Relaxed crystal structures

Cs6Fe2O5 (C2/m), relaxed in r2SCAN+rVV10:
{"group": "C2/m", "cell": {"a": 7.364, "b": 12.196, "c": 7.25, "beta": 95}, "sites": [["Cs", "4g", 0, 0.2439, 0], ["Cs", "4h", 0, 0.212, 0.5], ["Cs", "4i", 0.3484, 0, 0.6893], ["Fe", "4i", 0.1948, 0, 0.1843], ["O", "2a", 0, 0, 0], ["O", "8j", 0.2046, 0.3703, 0.7273]]}

CsFeO2 (Fd-3m), relaxed in r2SCAN+rVV10:
{"group": "Fd-3m", "origin": 2, "cell": {"a": 8.453}, "sites": [["Fe", "8a", 0.125, 0.125, 0.125], ["Cs", "8b", 0.375, 0.375, 0.375], ["O", "16c", 0, 0, 0]]}

CsFeO2 (Ima2), relaxed in r2SCAN+rVV10:
{"group": "Ima2", "cell": {"a": 5.92, "b": 8.365, "c": 5.832}, "sites": [["Cs", "4b", 0.25, 0.1273, 0], ["Fe", "4b", 0.25, 0.6267, 0.0036], ["O", "4a", 0, 0, 0.5562], ["O", "4b", 0.25, 0.7015, 0.7044]]}

CsNiO2 (Ima2), relaxed in r2SCAN+rVV10:
{"group": "Ima2", "cell": {"a": 5.818, "b": 8.295, "c": 5.737}, "sites": [["Cs", "4b", 0.25, 0.1277, 0], ["Ni", "4b", 0.25, 0.6263, 0.0004], ["O", "4a", 0, 0, 0.5513], ["O", "4b", 0.25, 0.7038, 0.7022]]}

Cs2NiFeO4 (Cm), relaxed in r2SCAN+rVV10:
{"group": "Im", "cell": {"a": 5.793, "b": 5.867, "c": 8.328, "beta": 89.99}, "sites": [["Cs", "2a", 0, 0, 0.1275], ["Cs", "2a", 0.4998, 0, 0.3731], ["Fe", "2a", 0.0018, 0, 0.6268], ["Ni", "2a", 0.5019, 0, 0.8737], ["O", "4b", 0.5506, 0.7493, 1.001], ["O", "2a", 0.7066, 0, 0.7045], ["O", "2a", 0.2051, 0, 0.7945]]}

Cs2NiFeO4 (I-4), relaxed in r2SCAN+rVV10:
{"group": "I-4", "cell": {"a": 5.897, "c": 8.113}, "sites": [["Fe", "2a", 0, 0, 0], ["Ni", "2c", 0, 0.5, 0.25], ["Cs", "2b", 0, 0, 0.5], ["Cs", "2d", 0, 0.5, 0.75], ["O", "8g", 0.0673, 0.2486, 0.1249]]}

Cs2NiFeO4 (Cmc21), relaxed in r2SCAN+rVV10:
{"group": "Cmc2_1", "cell": {"a": 5.975, "b": 12.173, "c": 8.199}, "sites": [["Cs", "4a", 0, 0.9122, 0.569], ["Cs", "4a", 0, 0.5833, 0.4281], ["Fe", "4a", 0, 0.7964, 0.1369], ["Ni", "4a", 0, 0.7014, 0.8559], ["O", "8b", 0.2495, 0.8398, 0.2471], ["O", "4a", 0, 0.8505, 0.925], ["O", "4a", 0, 0.649, 0.0733]]}
